Relaxed structures: R-3c InF3(0001) on Fm-3m CaF2(111)

4 cells of InF3(0001) on 7 of CaF2(111), with [1-210] along [2-31]; the film is strained by −0.1% and −0.1% in the plane and +0.8% along its normal. The learned potential PET-MAD placed the film on the substrate, for up to three pairs of terminations. DFT then relaxed up to 6 Å on each side of the interface, with the rest of the substrate held and the rest of the film rigid, and the same atoms of each slab alone.

The interface (42 Ca, 180 F and 32 In atoms), relaxed in r2SCAN+rVV10:
254
Lattice="-1.9187 9.9698 0 -7.6747 -6.6465 0 0 0 50.4" pbc="T T F"
F -5.752 -3.321 7.056
F -7.67 0.002 7.056
F -3.833 0.002 7.056
F -9.589 3.325 7.056
F -5.752 3.325 7.056
F -1.914 3.325 7.056
F -3.833 6.649 7.056
Ca -7.673 -2.217 7.864
Ca -3.835 -2.217 7.864
Ca -5.754 1.106 7.864
Ca -1.917 1.106 7.864
Ca -7.673 4.429 7.864
Ca -3.835 4.429 7.864
Ca -1.917 7.753 7.864
F -7.67 -4.431 8.655
F -5.752 -1.108 8.655
F -1.914 -1.108 8.655
F -7.67 2.216 8.655
F -3.833 2.216 8.655
F -5.752 5.539 8.655
F -1.914 5.539 8.655
F -7.674 -2.216 10.197
F -3.837 -2.216 10.197
F -5.756 1.107 10.197
F -1.918 1.107 10.197
F -7.674 4.431 10.197
F -3.837 4.43 10.197
F -1.918 7.754 10.197
Ca -7.678 -4.432 10.981
Ca -5.76 -1.108 10.981
Ca -1.922 -1.108 10.981
Ca -7.678 2.215 10.981
Ca -3.841 2.215 10.981
Ca -5.76 5.538 10.981
Ca -1.922 5.538 10.981
F -5.756 -3.325 11.77
F -7.675 -0.002 11.77
F -3.837 -0.002 11.77
F -5.756 3.322 11.77
F -1.919 3.322 11.77
F -3.837 6.645 11.77
F -1.919 9.968 11.77
F -7.675 -4.431 13.341
F -5.756 -1.108 13.341
F -1.919 -1.108 13.341
F -7.675 2.216 13.341
F -3.837 2.216 13.341
F -5.756 5.539 13.341
F -1.919 5.539 13.341
Ca -5.756 -3.323 14.124
Ca -7.675 0 14.124
Ca -3.837 0 14.124
Ca 0 0 14.124
Ca -5.756 3.323 14.124
Ca -1.919 3.323 14.124
Ca -3.837 6.646 14.124
F -7.675 -2.216 14.907
F -3.837 -2.216 14.907
F -5.756 1.108 14.907
F -1.919 1.108 14.907
F -7.675 4.431 14.907
F -3.837 4.431 14.907
F -1.919 7.754 14.907
F -5.756 -3.323 16.474
F -7.675 0 16.474
F -3.837 0 16.474
F 0 0 16.474
F -5.756 3.323 16.474
F -1.919 3.323 16.474
F -3.837 6.646 16.474
Ca -7.675 -2.216 17.257
Ca -3.837 -2.216 17.257
Ca -5.756 1.108 17.257
Ca -1.919 1.108 17.257
Ca -7.675 4.431 17.257
Ca -3.837 4.431 17.257
Ca -1.919 7.754 17.257
F -7.675 -4.431 18.041
F -5.756 -1.108 18.041
F -1.919 -1.108 18.041
F -7.675 2.216 18.041
F -3.837 2.216 18.041
F -5.756 5.539 18.041
F -1.919 5.539 18.041
F -7.679 -2.21 19.604
F -3.838 -2.218 19.589
F -5.743 1.129 19.607
F -1.916 1.113 19.604
F -7.671 4.425 19.612
F -3.866 4.41 19.613
F -1.911 7.751 19.609
Ca -1.948 5.543 20.349
Ca -7.679 -4.418 20.359
Ca -5.718 -1.106 20.369
Ca -1.923 -1.133 20.388
Ca -7.675 2.221 20.403
Ca -3.848 2.209 20.413
Ca -5.756 5.533 20.425
F -7.609 0.013 21.138
F -5.746 -3.31 21.155
F -3.793 0 21.171
F -1.942 3.321 21.186
F -3.89 6.642 21.172
F -1.919 9.96 21.161
F -5.811 3.314 21.27
F -1.94 5.674 22.563
F -7.639 -4.433 22.655
F -1.923 -1.172 22.729
F -5.613 -1.094 22.713
F -3.924 2.149 22.752
F -5.784 5.546 22.802
F -7.773 2.169 22.889
Ca -7.628 -0.103 23.406
Ca -5.764 -3.296 23.492
Ca -0.054 0.148 23.462
Ca -1.908 3.374 23.504
Ca -3.744 -0.009 23.557
Ca -5.719 3.334 23.638
Ca -3.771 6.61 23.679
F -7.642 -2.228 23.934
F -3.799 4.413 24.147
F -1.933 1.183 24.253
F -5.782 0.93 24.403
F -7.74 4.515 24.435
F -3.868 -2.306 24.494
F -1.712 6.184 24.899
F -2.521 8.594 24.908
F -4.131 2.258 25.771
F -6.652 2.763 25.895
F -5.921 -3.297 25.998
F -1.252 3.502 25.999
F -6.795 -0.767 26.125
F -4.147 -0.42 26.151
F -5.724 5.38 26.162
F -7.592 -6.009 26.344
F -3.992 7.362 26.342
In -5.711 0.982 26.574
In -4.092 -2.503 26.717
F -8.409 1.094 26.685
In -7.565 4.583 26.652
In -1.091 5.632 26.751
F -3.075 4.975 26.854
In -2.555 8.71 26.993
In -2.841 2.932 27.181
F -2.306 -0.8 28.22
F -4.118 1.357 28.16
F -5.26 -1.655 28.275
F -6.557 3.581 28.267
F -6.258 -4.299 28.377
F -8.19 -2.041 28.45
F -6.661 0.827 28.433
F -1.549 1.825 28.351
F -2.312 6.809 28.401
F -5.281 6.475 28.504
F -9.198 2.835 28.624
F -3.525 3.768 28.912
In -6.532 -2.653 29.609
In -7.477 2.346 29.65
In -3.691 5.707 29.589
In -2.702 0.676 29.658
F -7.752 -3.771 30.872
F -4.955 -3.12 30.882
F -6.913 -1.01 30.87
F -3.915 -0.447 30.872
F -1.117 0.203 30.882
F -8.712 1.214 30.872
F -5.914 1.865 30.882
F -3.076 2.313 30.87
F -7.873 3.975 30.87
F -4.874 4.537 30.872
F -2.077 5.188 30.882
F -4.035 7.298 30.87
In -7.496 -5.404 32.122
In -3.659 -2.081 32.122
In -8.456 -0.419 32.122
In -4.618 2.904 32.122
F -6.211 -4.366 33.375
F -8.201 -2.058 33.365
F -5.204 -1.478 33.364
F -2.374 -1.043 33.375
F -7.171 0.619 33.375
F -4.363 1.266 33.365
F -1.366 1.846 33.364
F -9.16 2.927 33.365
F -6.163 3.507 33.364
F -3.333 3.942 33.375
F -5.323 6.25 33.365
F -2.326 6.83 33.364
In -5.578 0.137 34.612
In -1.741 3.46 34.612
In -6.537 5.122 34.612
In -2.7 8.445 34.612
F -4.995 -3.226 35.848
F -6.793 -1.001 35.849
F -1.157 0.097 35.848
F -5.954 1.759 35.848
F -2.956 2.322 35.849
F -7.752 3.984 35.849
F -2.117 5.082 35.848
F -3.915 7.307 35.849
F -7.833 -3.674 35.859
F -3.995 -0.351 35.859
F -8.792 1.311 35.859
F -4.955 4.634 35.859
In -6.537 -2.635 37.1
In -2.699 0.688 37.1
In -7.496 2.35 37.1
In -3.659 5.673 37.1
F -6.282 -4.273 38.343
F -8.082 -2.032 38.342
F -2.445 -0.95 38.343
F -7.241 0.712 38.343
F -4.244 1.292 38.342
F -9.041 2.953 38.342
F -3.404 4.035 38.343
F -5.204 6.277 38.342
F -5.252 -1.597 38.352
F -1.415 1.727 38.352
F -6.211 3.388 38.352
F -2.374 6.711 38.352
In -7.477 -5.403 39.561
In -3.671 -2.067 39.611
In -8.468 -0.405 39.611
In -4.599 2.905 39.561
F -6.857 -1.303 40.582
F -3.979 7.005 40.582
F -4.058 -0.39 40.787
F -0.997 0.074 40.794
F -8.855 1.272 40.787
F -5.794 1.735 40.794
F -3.013 2.345 40.824
F -7.81 4.007 40.824
F -4.926 -3.142 40.913
F -2.048 5.166 40.913
F -7.876 -3.891 41.005
F -4.998 4.418 41.005
In -6.34 -2.358 42.319
In -3.462 5.951 42.319
In -4.989 0.618 42.416
In -2.111 8.926 42.416
In -1.759 2.496 42.496
In -6.556 4.158 42.496
F -6.812 -0.211 42.825
F -3.934 8.097 42.825
F -5.893 -4.268 43.112
F -3.015 4.04 43.112
F -4.72 -1.397 43.18
F -0.62 0.905 43.214
F -3.185 1.133 43.242
F -5.416 2.566 43.214
F -7.981 2.795 43.242
F -1.842 6.911 43.18
F -8.091 -2.758 43.328
F -5.213 5.55 43.328

The strained slab of R-3c InF3(0001) alone (96 F and 32 In atoms), relaxed in r2SCAN+rVV10:
128
Lattice="-1.9187 9.9698 0 -7.6747 -6.6465 0 0 0 30.72" pbc="T T F"
F -6.903 -0.239 6.647
F -4.024 8.068 6.647
F -6.992 -5.843 6.748
F -4.113 2.465 6.748
F -1.878 1.07 6.767
F -6.677 2.731 6.769
F -5.509 -3.28 6.873
F -4.312 -0.43 6.894
F -9.11 1.231 6.892
F -2.631 5.028 6.873
F -8.184 -2.803 7.103
F -5.306 5.505 7.103
In -0.756 -0.531 7.479
In -5.553 1.131 7.479
In -2.317 3.009 7.57
In -7.114 4.671 7.569
In -3.844 -2.335 7.663
In -8.641 -0.673 7.663
F -2.313 -0.811 8.971
F -7.109 0.85 8.971
F -5.247 -1.572 9.095
F -2.37 6.735 9.094
F -6.149 -4.344 9.21
F -4.316 1.258 9.167
F -1.517 1.872 9.179
F -9.113 2.921 9.167
F -6.315 3.534 9.179
F -3.27 3.965 9.21
F -8.128 -1.767 9.375
F -5.249 6.541 9.375
In -6.523 -2.647 10.358
In -2.717 0.698 10.404
In -7.514 2.36 10.404
In -3.645 5.661 10.358
F -7.749 -3.768 11.622
F -4.952 -3.117 11.632
F -6.91 -1.007 11.621
F -3.912 -0.444 11.622
F -1.114 0.206 11.632
F -8.708 1.217 11.622
F -5.911 1.868 11.632
F -3.073 2.316 11.621
F -7.869 3.978 11.621
F -4.871 4.541 11.622
F -2.074 5.191 11.632
F -4.032 7.301 11.621
In -7.493 -5.401 12.873
In -3.655 -2.078 12.873
In -8.452 -0.416 12.873
In -4.615 2.907 12.873
F -6.208 -4.363 14.125
F -8.197 -2.054 14.116
F -5.2 -1.474 14.115
F -2.37 -1.04 14.125
F -7.167 0.622 14.125
F -4.36 1.269 14.116
F -1.363 1.849 14.115
F -9.156 2.93 14.116
F -6.16 3.51 14.115
F -3.33 3.945 14.125
F -5.319 6.254 14.116
F -2.322 6.834 14.115
In -5.575 0.14 15.362
In -1.737 3.464 15.362
In -6.534 5.125 15.362
In -2.697 8.448 15.362
F -7.83 -3.671 16.61
F -4.991 -3.223 16.598
F -6.79 -0.998 16.6
F -3.992 -0.348 16.61
F -1.154 0.101 16.598
F -8.789 1.314 16.61
F -5.951 1.762 16.598
F -2.952 2.325 16.6
F -7.749 3.987 16.6
F -4.952 4.637 16.61
F -2.113 5.085 16.598
F -3.912 7.31 16.6
In -6.533 -2.632 17.85
In -2.696 0.691 17.85
In -7.493 2.353 17.85
In -3.655 5.676 17.85
F -6.279 -4.27 19.093
F -8.078 -2.028 19.092
F -5.248 -1.593 19.103
F -2.441 -0.947 19.093
F -7.238 0.715 19.093
F -4.241 1.295 19.092
F -1.411 1.73 19.103
F -9.038 2.957 19.092
F -6.208 3.391 19.103
F -3.401 4.038 19.093
F -5.2 6.28 19.092
F -2.37 6.715 19.103
In -7.474 -5.4 20.311
In -4.596 2.909 20.311
In -3.668 -2.063 20.361
In -8.464 -0.402 20.361
F -6.853 -1.3 21.332
F -3.975 7.008 21.332
F -4.055 -0.387 21.537
F -0.994 0.077 21.545
F -8.851 1.275 21.537
F -5.791 1.738 21.545
F -3.01 2.348 21.575
F -7.807 4.01 21.575
F -4.923 -3.139 21.663
F -2.045 5.169 21.663
F -7.873 -3.887 21.755
F -4.995 4.421 21.755
In -6.337 -2.354 23.07
In -3.459 5.954 23.07
In -4.986 0.621 23.166
In -1.756 2.499 23.246
In -6.552 4.161 23.246
In -2.108 8.929 23.166
F -6.809 -0.208 23.575
F -3.93 8.1 23.575
F -5.889 -4.265 23.863
F -4.716 -1.394 23.93
F -3.011 4.043 23.863
F -1.838 6.914 23.93
F -0.616 0.908 23.965
F -3.181 1.137 23.992
F -5.413 2.569 23.965
F -7.978 2.798 23.992
F -8.087 -2.755 24.078
F -5.209 5.553 24.078
